Relaxed point defects in Cd2SbI (I-42d)

Each is one defect in a periodic cell, named by the atoms that it adds and removes. Nearby atoms may have rearranged, and its site needn't be the most stable one. Unless it was free, the lattice is the bulk crystal's, which may come from another functional.

I in place of one Sb atom (Cd64I33Sb31, charge +2), relaxed in r2SCAN+rVV10:
128
Lattice="13.1744 13.1744 0 -13.1744 13.1744 0 0 13.1744 13.6799" pbc="T T T"
Sb 0.022 6.652 0.017
I -3.282 9.873 0.006
I 3.306 9.881 0.002
Sb 0.006 13.172 0.001
I -9.887 16.425 0.016
I -3.286 16.457 0
I 3.301 16.46 0.001
Sb -0.008 19.689 0.004
Sb 6.596 19.753 0.006
I -3.264 23.086 0.019
I 0.002 26.345 0.003
Cd -1.322 5.026 1.716
Cd -5.224 8.247 1.687
Cd 1.379 8.281 1.735
Cd -7.834 11.507 1.695
Cd -1.334 11.54 1.716
Cd 5.221 11.536 1.72
Cd -5.207 14.831 1.711
Cd 1.347 14.825 1.697
Cd 7.851 14.857 1.679
Cd -1.366 18.086 1.742
Cd 5.233 18.106 1.702
Cd 1.338 21.327 1.69
Cd -7.886 18.177 1.783
Cd -5.268 21.369 1.765
Cd -11.587 15.02 1.918
Cd -1.571 24.509 1.927
I -3.286 6.575 3.415
Sb -0.003 9.895 3.433
Sb 6.569 9.888 3.423
I -9.854 13.157 3.357
I -3.286 13.165 3.426
I 3.293 13.171 3.424
I 9.858 13.175 3.367
Sb 13.037 16.443 3.431
Sb -6.554 16.465 3.426
Sb 0.02 16.457 3.426
Sb 6.581 16.491 3.437
I -9.899 19.745 3.449
I -3.27 19.764 3.444
I 3.295 19.756 3.41
Sb 6.611 23.028 3.434
Sb 0.154 23.068 3.422
Cd -1.631 8.525 5.131
Cd -4.924 11.245 5.119
Cd 1.667 11.217 5.122
Cd -1.65 15.136 5.112
Cd 4.937 15.103 5.117
Cd -11.563 17.769 5.086
Cd 1.644 17.823 5.135
Cd 8.245 17.825 5.131
Cd 4.941 21.698 5.124
Cd -1.598 21.757 5.081
Cd -8.175 15.165 5.179
Cd -4.926 17.799 5.165
Cd -8.23 21.726 5.158
Cd -4.992 24.355 5.192
Cd 1.691 24.46 5.209
Cd -1.677 28.237 5.218
I 0.015 13.171 6.849
Sb 3.318 16.491 6.823
I -6.577 19.753 6.841
I 0.011 19.78 6.827
I 6.597 19.756 6.844
Sb 9.875 23.032 6.822
Sb -3.254 23.051 6.823
I 0.009 26.339 6.834
Sb 3.265 29.635 6.819
I 0.009 32.905 6.828
Sb 3.304 9.913 6.864
I -6.557 13.168 6.854
Sb -3.284 16.431 6.863
Sb 9.862 16.481 6.862
Sb 3.322 23.037 6.856
I -6.611 26.344 6.866
Cd -1.878 11.495 8.461
Cd 1.903 14.863 8.477
Cd -8.542 18.106 8.513
Cd -1.99 18.178 8.492
Cd -11.167 21.354 8.504
Cd -4.621 21.42 8.532
Cd 4.649 24.715 8.541
Cd -4.586 14.776 8.6
Cd 4.65 18.121 8.551
Cd 1.937 21.43 8.576
Cd 8.534 21.423 8.563
Cd -8.586 24.748 8.606
Cd -1.958 24.698 8.562
Cd -4.645 27.994 8.56
Cd 1.966 28.012 8.577
Cd -1.927 31.285 8.559
I -6.568 16.433 10.234
I -6.595 23.07 10.243
Sb 3.284 13.325 10.27
I 0.023 16.49 10.314
Sb -3.281 19.787 10.262
Sb 3.327 19.782 10.253
Sb 9.866 19.751 10.25
I 0 23.053 10.259
I 6.601 23.057 10.268
Sb 9.913 26.204 10.256
Sb 3.288 26.333 10.256
Sb -3.277 26.361 10.257
I -6.591 29.637 10.269
I -0.002 29.63 10.256
Sb 3.303 32.903 10.257
I 0.005 36.2 10.327
Cd -1.837 14.768 11.753
Cd -11.325 24.778 11.774
Cd -4.983 18.445 11.906
Cd -8.175 21.067 11.913
Cd -4.9 24.977 11.946
Cd 4.911 27.722 11.946
Cd 1.683 18.516 12.002
Cd -1.644 21.136 11.978
Cd 4.942 21.132 11.989
Cd 1.648 25.004 11.975
Cd 8.164 25.022 11.979
Cd -8.143 27.694 11.991
Cd -1.638 27.693 11.98
Cd -4.92 31.579 11.988
Cd 1.658 31.558 11.963
Cd -1.659 34.196 11.993
I -3.243 16.443 13.677
Sb 6.596 19.764 13.675
Sb -6.513 26.334 13.677
Sb 6.531 26.365 13.672
I 3.264 36.238 13.67

One interstitial Cd atom (Cd65I32Sb32, charge +2), relaxed in r2SCAN+rVV10:
129
Lattice="13.1744 13.1744 0 -13.1744 13.1744 0 0 13.1744 13.6799" pbc="T T T"
I -3.268 3.288 0
Sb -6.556 6.56 0
I 9.869 9.903 0.006
Sb -13.117 13.164 0.007
Sb 6.547 13.184 0.009
Cd -1.24 18.028 1.595
Cd -1.337 5.004 1.724
Cd -5.25 8.248 1.697
Cd 1.34 8.258 1.69
Cd -1.348 11.507 1.716
Cd 5.194 11.548 1.719
Cd -5.214 14.845 1.739
Cd 1.316 14.77 1.723
Cd 7.984 14.82 1.653
Cd -11.843 14.922 1.656
Cd 5.324 18.022 1.666
Cd -7.965 18.149 1.727
Cd 1.747 21.395 1.699
Cd -5.447 21.454 1.664
Cd -1.536 21.456 1.715
Cd -7.859 11.631 1.758
Cd -1.167 24.82 1.884
Sb -0.003 3.335 3.412
I 3.283 6.599 3.42
Sb -6.564 9.91 3.414
Sb 0.009 9.882 3.424
Sb 6.547 9.932 3.447
I -9.918 13.206 3.417
I -3.292 13.171 3.418
I 3.268 13.169 3.428
Sb 6.626 16.397 3.415
Sb -6.608 16.488 3.412
Sb 0.025 16.471 3.415
I 3.4 19.687 3.433
I -3.316 19.781 3.386
I 9.861 19.769 3.415
I -3.236 26.313 3.414
Sb 0.183 22.943 3.454
Cd -1.654 8.54 5.103
Cd 4.96 15.083 5.124
Cd -1.697 15.15 5.074
Cd -11.532 17.834 5.131
Cd 1.698 17.753 5.136
Cd 8.21 17.841 5.108
Cd -8.28 21.728 5.121
Cd 4.975 21.756 5.125
Cd -4.912 24.404 5.111
Cd -1.673 28.373 5.107
Cd -4.938 11.237 5.152
Cd 1.618 11.24 5.153
Cd -8.224 15.158 5.162
Cd 1.699 24.613 5.222
Cd -5.102 17.736 5.293
Cd -1.468 21.733 5.335
I -0.006 6.593 6.841
Sb -3.285 9.872 6.83
Sb 3.285 9.907 6.848
I -0.014 13.218 6.819
Sb 3.335 16.427 6.849
Sb -9.895 16.497 6.85
Sb 9.84 16.487 6.826
I 6.597 19.792 6.838
Sb 3.225 23.006 6.801
Sb -3.282 23.067 6.837
I -6.554 26.315 6.833
I -0.045 26.38 6.822
I 6.582 26.351 6.844
Sb -3.277 16.478 6.853
I 0.04 19.681 6.864
I -6.641 19.79 6.884
Cd -1.959 11.57 8.481
Cd 4.638 18.15 8.509
Cd -11.262 21.437 8.519
Cd -4.61 21.388 8.537
Cd -8.509 24.703 8.548
Cd 4.569 24.72 8.458
Cd -1.972 31.321 8.494
Cd -4.618 14.839 8.571
Cd 1.938 14.825 8.561
Cd -8.601 18.132 8.602
Cd -1.941 18.081 8.606
Cd 1.899 21.437 8.6
Cd 8.559 21.446 8.582
Cd -1.987 24.718 8.577
Cd -4.661 28.025 8.552
Cd 1.968 28.024 8.571
I 0.027 9.954 10.241
I 6.594 16.513 10.25
Sb 3.267 19.753 10.235
I 6.512 23.03 10.195
Sb 3.29 26.335 10.243
Sb -9.829 26.378 10.244
Sb -3.285 13.159 10.255
I -0.019 16.4 10.293
I -6.601 16.478 10.255
Sb -9.927 19.838 10.284
Sb -3.27 19.771 10.265
I -6.564 23.034 10.251
I -0.027 23.074 10.253
Sb -3.336 26.37 10.26
I -0.041 29.638 10.284
Sb -3.276 32.933 10.265
Cd 8.024 25.106 11.789
Cd -1.51 34.297 11.803
Cd 1.61 18.414 11.934
Cd 4.931 27.7 11.943
Cd 1.687 31.462 11.88
Cd -1.699 14.462 12.046
Cd -4.919 18.415 11.95
Cd -8.17 21.081 11.958
Cd -1.655 21.129 11.99
Cd 4.88 21.108 11.958
Cd -11.461 25.046 11.956
Cd -4.952 25.006 11.983
Cd 1.646 25.012 11.963
Cd -8.218 27.747 11.966
Cd -1.664 27.65 11.979
Cd -4.929 31.602 11.971
Sb 6.537 19.737 13.633
I 3.295 16.495 13.661
Sb 0.009 19.779 13.665
I -9.769 23.104 13.661
I -3.311 23.059 13.677
I 3.293 23.059 13.672
Sb -0.014 26.32 13.678
Sb -6.561 26.418 13.674
I 3.239 29.636 13.667
I -3.255 29.675 13.678
Sb 0.129 33.036 13.67

Sb in place of one I atom (Cd64I31Sb33, charge -2), relaxed in r2SCAN+rVV10:
128
Lattice="13.1744 13.1744 0 -13.1744 13.1744 0 0 13.1744 13.6799" pbc="T T T"
I -3.265 3.289 0.028
Sb -6.644 13.167 0.041
Sb 6.65 13.164 0.042
I -9.9 16.461 0.026
Sb -6.587 19.747 0.001
Sb 6.588 19.761 0.003
I -3.261 23.039 0.012
I 3.287 23.062 0.035
Sb 0.005 26.35 0.069
Cd -1.293 5.035 1.734
Cd -5.238 8.281 1.668
Cd 1.357 8.25 1.696
Cd -1.292 11.533 1.694
Cd 5.237 11.531 1.711
Cd -5.232 14.842 1.667
Cd 1.295 14.847 1.654
Cd -7.914 18.118 1.736
Cd -1.35 18.12 1.733
Cd 5.24 18.101 1.705
Cd -5.258 21.423 1.689
Cd 1.299 21.351 1.69
Cd -7.993 11.6 1.83
Cd 8.001 14.788 1.776
Cd -11.93 14.903 1.798
Cd -1.245 24.659 1.826
I -3.325 6.627 3.42
I 3.288 6.566 3.406
Sb -6.566 9.898 3.419
Sb 0.003 9.872 3.427
Sb 6.574 9.875 3.416
I -3.28 13.162 3.405
I 3.275 13.173 3.402
Sb -6.57 16.447 3.42
Sb 6.579 16.45 3.414
Sb 0.013 16.471 3.43
I 3.314 19.72 3.425
I -3.313 19.752 3.39
I -3.28 26.282 3.424
I 3.25 26.384 3.447
Sb 13.04 16.516 3.502
Sb 0.126 23.002 3.493
Cd 1.663 11.223 5.122
Cd -1.658 15.121 5.111
Cd -8.269 15.193 5.144
Cd -11.46 17.674 5.129
Cd -4.913 17.79 5.117
Cd 8.182 17.845 5.13
Cd -8.267 21.714 5.106
Cd 5.001 21.688 5.135
Cd -1.73 21.842 5.105
Cd -4.91 24.327 5.136
Cd -1.612 8.513 5.163
Cd -4.961 11.251 5.168
Cd 4.967 15.096 5.154
Cd 1.621 17.844 5.168
Cd 1.456 24.572 5.352
Cd -1.421 28.119 5.385
Sb 9.896 16.485 6.735
Sb 3.28 23.025 6.749
Sb -3.28 9.885 6.836
I 0.014 13.17 6.842
Sb 3.291 16.457 6.83
I -6.579 19.746 6.801
I -13.162 19.755 6.848
I 0.005 19.759 6.848
I -6.575 26.346 6.831
Sb 0.016 26.336 6.845
I 6.593 26.338 6.846
Sb -3.282 16.455 6.85
I 6.605 19.759 6.888
Sb -9.886 23.049 6.851
Sb -3.328 23.053 6.942
Sb 3.315 29.62 6.955
Cd -1.777 24.897 8.296
Cd 1.772 27.781 8.339
Cd -4.657 14.809 8.546
Cd -1.925 18.15 8.508
Cd -8.525 18.192 8.544
Cd -8.512 24.737 8.502
Cd -2.004 31.254 8.527
Cd -1.944 11.528 8.554
Cd 1.96 14.855 8.591
Cd 4.632 18.091 8.556
Cd -11.253 21.401 8.551
Cd -4.665 21.355 8.583
Cd 8.571 21.447 8.594
Cd 2.025 21.451 8.575
Cd 4.51 24.638 8.561
Cd -4.495 28.089 8.595
Sb -3.328 26.211 10.183
Sb 3.359 26.478 10.2
Sb -3.286 13.18 10.262
I -0.007 16.449 10.286
I -6.55 16.496 10.267
Sb -3.265 19.742 10.279
Sb 3.297 19.737 10.271
I -6.632 23.023 10.268
I 6.59 23.039 10.295
I 0.052 23.079 10.267
Sb -9.863 26.343 10.256
I -6.575 29.636 10.286
I -0.034 29.603 10.255
Sb -3.266 32.937 10.264
Sb 3.274 32.955 10.284
I 0.007 36.248 10.29
Cd -1.602 21.184 11.902
Cd 1.719 25.107 11.884
Cd -1.706 27.594 11.879
Cd 1.599 31.519 11.892
Cd -1.651 14.476 12.021
Cd -4.908 18.411 12
Cd 1.66 18.406 11.997
Cd -8.268 21.122 12.012
Cd 4.936 21.094 11.98
Cd 8.254 24.991 11.971
Cd -11.503 25.065 12.019
Cd -5.01 25.064 11.968
Cd -8.241 27.71 11.981
Cd 5.023 27.655 11.989
Cd -4.922 31.607 11.971
Cd -1.645 34.289 11.993
Sb 0 19.813 13.643
Sb 0.002 26.346 13.622
Sb 0.003 32.875 13.646
I -3.282 23.074 13.664
I 3.311 23.072 13.671
I -3.282 29.612 13.664
I 3.306 29.621 13.663
